Relaxed structures: amorphous Co80Zr13W7

A learned potential made each cell by melting and quenching, and DFT then relaxed it at 0 K.

A cell of the glass, with its volume free (80 Co, 7 W and 13 Zr atoms), relaxed in r2SCAN:
100
Lattice="10.8064 0 0 0 10.8064 0 0 0 10.8064" pbc="T T T"
Zr 2.863 4.357 0.03
Co 1.037 0.077 0.374
Co 5.532 7.798 0.503
Co 8.03 0.809 0.626
Co 3.643 0.936 0.57
Co 8.967 9.093 0.776
Co 10.102 7.078 0.866
Co 1.359 2.385 1.215
W 0.147 4.544 1.187
Co 1.664 6.688 1.218
Zr 3.159 9.102 1.236
W 6.028 10.081 1.179
Co 5.739 1.86 1.411
Co 4.903 3.952 1.603
Co 8.667 5.357 1.615
Co 6.31 5.817 1.75
Co 3.989 6.277 1.684
Co 9.315 2.824 1.928
Co 7.743 7.632 2.039
Co 0.663 8.707 2.225
Zr 9.925 0.292 2.335
Co 1.94 0.372 2.536
Co 3.319 2.483 2.582
Co 2.276 4.638 2.722
W 7.227 3.671 2.78
Co 7.694 9.727 2.92
Co 7.307 1.159 3.036
W 4.506 0.296 3.136
Co 0.138 6.289 3.102
Zr 5.308 8.168 3.339
Co 2.557 7.015 3.368
Co 9.527 8.355 3.571
Co 9.629 4.538 3.708
Co 5.3 2.589 3.845
Co 7.56 6.194 3.812
Zr 0.776 2.585 3.86
Co 2.603 9.284 3.866
Zr 4.762 5.172 4.056
Co 0.464 10.173 4.256
Co 9.06 2.188 4.372
Co 0.823 7.86 4.683
Co 6.321 10.338 4.749
Co 2.419 0.774 4.938
Co 3.189 3.146 5.024
Co 8.771 10.63 5.005
Co 7.594 4.214 5.083
Co 7.678 8.379 5.084
Zr 1.604 5.253 5.417
Co 4.176 9.906 5.374
W 6.925 1.792 5.494
Zr 9.357 6.384 5.803
Co 3.188 7.587 5.785
Co 9.794 3.807 6.002
Co 5.505 8.012 5.988
Co 0.115 0.515 6.15
Co 5.408 3.641 6.139
Co 10.055 8.936 6.128
Co 4.55 1.253 6.157
Co 1.78 9.453 6.189
Co 6.592 5.937 6.329
Co 4.167 5.66 6.541
Co 0.879 2.754 6.749
Co 9.006 1.632 6.8
Co 0.883 7.307 7.062
Co 2.247 0.719 7.326
Co 7.587 3.632 7.328
Co 7.718 7.917 7.392
Zr 6.441 10.325 7.441
Co 3.834 9.581 7.544
Zr 3.259 3.282 7.741
Co 0.039 5.231 7.741
Co 9.084 10.253 7.729
Co 5.995 2.21 8.053
Co 2.593 5.811 8.243
Co 0.631 9.8 8.203
Co 8.007 5.686 8.279
Co 0.087 1.283 8.445
Co 9.561 3.36 8.39
Co 5.604 4.593 8.361
Zr 5.317 7.369 8.533
Co 2.383 8.147 8.541
Co 4.185 0.879 8.695
Zr 9.796 7.833 8.921
Co 8.187 1.292 8.994
Co 0.871 3.726 9.339
Co 2.515 10.254 9.532
Co 2.138 1.78 9.73
Co 0.951 6.216 9.833
Co 7.404 9.388 9.806
Co 4.756 9.624 9.809
Co 9.611 5.142 9.986
Co 9.825 10.503 10.01
Co 6.102 0.843 10.055
Co 4.777 2.775 10.141
Co 5.248 5.447 10.427
Co 3.308 7.083 10.356
Zr 7.359 3.571 10.5
W 7.609 6.77 10.502
W 10.111 2.165 10.615
Co 0.93 8.598 10.565

A cell of the glass, with its volume free (80 Co, 7 W and 13 Zr atoms), relaxed in r2SCAN:
100
Lattice="10.805 0 0 0 10.805 0 0 0 10.805" pbc="T T T"
Co 0.555 6.938 0.027
Co 6.365 10.741 0.088
Zr 2.201 9.046 0.699
Zr 8.596 7.002 0.806
Co 4.714 1.697 0.942
Co 7.035 2.54 0.934
Co 3.978 5.292 0.91
Co 2.403 0.816 1.033
W 0.232 3.786 1.215
Co 8.624 9.91 1.256
Co 6.594 8.67 1.424
Co 9.255 1.671 1.523
Co 8.697 4.22 1.607
Co 4.551 7.483 1.73
Co 0.053 10.613 1.73
Co 2.875 3.392 1.802
Co 4.343 10.13 1.828
Co 6.413 5.291 1.927
Co 0.043 8.302 2.144
Zr 1.94 6.164 2.261
Co 0.926 1.807 2.457
Co 5.185 3.414 2.497
Zr 6.567 0.563 2.613
Co 10.263 5.924 2.619
Co 3.677 1.529 3.148
Co 2.205 10.612 3.192
Co 7.435 3.109 3.31
Co 4.404 5.797 3.344
Co 9.093 0.494 3.472
Zr 8.606 8.676 3.467
Co 5.686 8.991 3.503
Co 1.312 3.97 3.567
Co 8.252 5.46 3.612
Co 6.494 6.923 3.791
Zr 3.212 8.445 3.973
Zr 9.86 2.901 4.075
Co 3.572 3.711 4.219
Co 0.204 10.519 4.157
Co 0.384 8.184 4.416
Co 5.985 4.616 4.57
Co 5.68 2.203 4.651
Co 4.57 10.719 4.658
Co 1.429 1.771 4.803
Co 2.623 5.787 4.922
Co 7.511 0.511 5.083
Zr 0.032 5.66 5.174
Co 8.685 7.128 5.465
Co 4.749 7.03 5.578
Co 8.345 4.352 5.654
Co 9.408 9.58 5.818
Zr 6.595 8.997 5.899
W 3.577 1.924 5.995
Co 10.098 0.951 6.055
Co 1.865 3.773 6.116
Co 1.984 7.538 6.177
Zr 1.707 10.11 6.339
Co 8.114 2.177 6.483
Co 6.209 3.379 6.627
W 4.167 4.907 6.647
W 6.842 5.977 6.623
Co 4.172 9.235 6.609
Co 5.762 0.819 6.703
Co 10.325 3.485 6.84
Co 10.631 7.886 6.872
Co 9.407 5.843 7.449
Co 7.965 10.789 7.546
W 1.167 1.719 7.625
Co 8.256 8.25 7.642
Co 3.362 7.021 7.77
Co 3.73 0.546 8.031
Co 4.245 2.942 8.057
Co 8.309 3.98 8.233
Zr 1.239 5.542 8.191
Co 9.464 1.733 8.328
W 10.239 10.125 8.295
W 5.606 7.457 8.37
Co 5.859 9.982 8.534
Co 6.018 4.694 8.635
Co 1.317 8.299 8.833
Co 3.457 9.14 8.82
Zr 6.476 1.935 9.069
Co 7.776 6.375 9.099
Co 9.892 7.492 9.125
Co 3.873 5.116 9.209
Co 0.234 3.359 9.281
Co 1.731 10.674 9.376
Co 7.612 8.877 9.854
Zr 2.707 2.604 10.001
Co 9.816 5.2 10.045
Co 8.595 0.426 10.173
Co 3.203 7.06 10.199
Co 4.091 0.091 10.251
Co 9.006 2.843 10.327
Co 0.153 1.193 10.496
Co 7.424 4.57 10.516
Co 5.003 8.735 10.557
Co 10.368 9.291 10.587
Co 5.235 3.726 10.694
Co 1.839 4.973 10.686
Co 5.81 6.457 10.678

A cell of the glass, with its volume free (80 Co, 7 W and 13 Zr atoms), relaxed in r2SCAN:
100
Lattice="10.8116 0 0 0 10.8116 0 0 0 10.8116" pbc="T T T"
Zr 1.208 4.877 0.069
Co 1.729 1.933 0.199
Co 8.025 3.051 0.256
Co 5.127 8.781 0.329
Co 7.578 8.097 0.447
W 9.741 6.856 0.632
Co 5.196 0.375 0.73
Co 7.465 5.457 0.779
Co 0.149 8.986 0.974
Co 5.669 2.931 1.063
Co 7.343 1.11 1.234
Co 9.1 10.307 1.168
Co 3.245 3.439 1.321
Co 9.59 4.291 1.387
Co 1.479 7.08 1.382
Co 4.947 5.224 1.52
Co 9.742 1.783 1.647
Co 0.868 0.444 1.88
Co 6.792 9.869 2.067
Co 0.971 3.099 2.164
Co 3.692 7.385 2.165
Zr 3.374 1.079 2.254
Zr 6.23 7.367 2.568
Co 7.653 2.826 2.679
Co 8.683 8.598 2.724
Co 4.558 9.637 2.653
Co 0.331 5.447 2.755
W 1.99 9.026 2.834
Co 6.775 4.816 2.931
W 2.849 5.145 2.893
Co 8.818 6.092 2.9
Co 10.741 7.636 3.183
Co 5.885 1.069 3.305
Co 4.871 3.403 3.325
Co 10.568 10.05 3.432
Co 9.688 3.52 3.586
Zr 8.44 0.61 4.007
Co 0.355 1.651 4.008
Co 2.676 2.608 3.991
Co 1.988 0.032 4.496
Co 6.449 9.462 4.495
Co 0.98 4.053 4.557
Co 8.251 4.831 4.808
Co 1.951 6.491 4.775
Co 7.605 7.14 4.851
Zr 3.994 8.215 4.851
Co 4.2 0.212 4.99
Co 9.323 8.695 4.986
Co 7.211 2.798 5.071
Co 1.052 8.634 5.133
Co 3.247 4.407 5.289
Zr 5.608 5.173 5.261
Co 4.749 2.478 5.482
Zr 10.316 6.126 5.548
Co 6.354 0.723 5.817
W 9.931 2.965 6.03
Zr 10.589 0.033 6.251
Zr 2.072 2.153 6.487
Co 6.084 7.605 6.496
Co 7.843 9.605 6.518
Co 3.713 6.303 6.701
Co 1.552 4.9 6.835
Co 8.407 1.274 6.926
Co 5.328 9.692 6.875
Co 10.438 8.409 7.063
Co 1.656 7.366 7.201
Zr 2.741 9.833 7.177
Zr 7.987 4.914 7.303
Co 8.34 7.469 7.325
Co 6.359 2.687 7.424
Co 4.544 1.153 7.535
W 4.172 3.893 7.759
Co 10.631 4.101 8.149
Co 6.853 0.118 8.18
Co 5.578 6.096 8.181
Co 10.678 1.592 8.376
Co 10.291 6.44 8.577
Co 8.526 2.788 8.673
Co 4.018 7.933 8.667
Co 2.542 5.814 8.756
Co 6.369 8.474 8.822
Co 0.784 9.507 8.811
Co 2.127 0.812 8.851
Co 1.919 3.304 8.889
Zr 9.139 9.178 9.28
Co 4.739 10.378 9.259
Co 7.851 6.623 9.437
W 6.315 4.183 9.623
Co 6.407 1.672 9.785
Co 1.125 7.524 9.806
W 3.954 2.091 9.922
Co 9.169 4.8 9.903
Co 8.777 0.952 10.037
Co 4.013 4.648 10.224
Co 0.169 0.284 10.396
Co 10.427 2.781 10.409
Co 6.968 10.182 10.413
Co 5.674 6.622 10.523
Co 3.34 6.893 10.728
Zr 2.669 9.739 10.807

A cell of the glass, with its volume free (80 Co, 7 W and 13 Zr atoms), relaxed in r2SCAN:
100
Lattice="10.811 0 0 0 10.811 0 0 0 10.811" pbc="T T T"
Co 1.835 3.002 0.076
Co 7.923 4.359 0.111
Co 0.922 5.244 0.158
Co 9.755 6.569 0.338
Co 2.613 6.978 0.439
Co 8.616 8.628 0.463
Co 7.626 0.084 0.647
Zr 4.497 3.18 0.613
Zr 0.738 9.096 0.737
W 4.94 6.159 1.011
Co 3.547 9.05 1.031
Co 6.927 2.337 1.158
Zr 6.141 8.763 1.303
Co 9.237 2.165 1.432
Co 4.778 0.511 1.614
Co 2.641 4.854 1.643
Co 7.591 6.548 1.559
Co 0.845 1.222 1.814
Co 9.546 10.61 1.887
W 9.528 4.943 2.137
Co 0.771 6.39 2.129
Co 6.558 4.581 2.155
Co 0.728 3.529 2.266
Co 2.935 2.35 2.525
Co 2.622 10.512 2.589
Zr 9.271 8.119 2.859
Co 5.499 2.544 3.133
Co 4.344 4.617 3.141
Zr 7.014 0.412 3.212
Co 8 3.178 3.221
Zr 3.327 7.198 3.175
Co 1.121 8.239 3.381
Co 4.802 9.456 3.415
Co 5.826 6.531 3.484
Co 0.431 10.343 3.539
Co 9.775 1.488 3.568
Co 8.028 5.768 3.876
Co 4.134 0.868 4.033
Co 6.832 8.491 4.184
Co 10.091 3.688 4.266
W 1.979 4.602 4.327
W 10.723 6.113 4.504
Co 6.218 4.25 4.635
Zr 1.378 1.789 4.744
Co 3.934 3.102 4.878
Co 7.918 2.211 5.194
Zr 9.11 10.39 5.158
Co 0.114 8.595 5.38
Zr 2.747 9.683 5.4
Co 4.123 5.615 5.486
Co 2.107 7.181 5.488
Co 8.746 7.505 5.478
Co 4.785 7.896 5.505
Co 5.781 1.782 5.626
Co 5.386 10.299 5.667
Co 6.566 6.326 5.795
Co 9.936 2.014 6.229
Zr 8.579 4.637 6.221
Co 3.462 1.368 6.531
Co 0.319 4.005 6.482
Co 6.942 8.668 6.489
Co 0.616 10.718 6.577
Co 2.665 3.59 6.838
Co 7.277 0.193 6.878
Co 10.483 6.818 6.987
Co 1.729 5.7 7.11
Zr 5.343 3.871 7.191
Co 1.294 8.479 7.437
Co 9.475 9.161 7.391
Co 3.42 7.381 7.528
Co 7.619 2.312 7.638
Co 8.152 7.009 7.728
Co 4.808 9.213 7.712
Co 5.748 6.757 7.9
Co 9.45 0.645 8.009
Co 5.318 0.944 8.019
Co 2.88 10.623 8.146
W 1.188 1.72 8.205
Co 9.758 3.044 8.43
Co 7.632 4.703 8.534
Co 1.179 4.074 8.822
Co 3.563 2.328 8.936
W 9.894 5.458 8.937
Zr 7.127 9.375 9.045
Co 0.675 10.105 8.98
Co 1.1 6.922 9.245
Zr 3.333 5.319 9.333
Co 9.815 8.033 9.295
Co 6.307 2.944 9.499
Co 2.691 8.654 9.488
Co 5.783 5.202 9.795
Co 4.824 7.67 9.843
Co 4.489 10.071 9.926
Co 8.386 1.831 9.962
Co 7.483 6.773 10.046
Co 9.412 10.318 10.021
Co 5.799 0.944 10.357
Co 10.795 1.288 10.397
W 2.523 0.62 10.736
Co 10.195 3.592 10.73
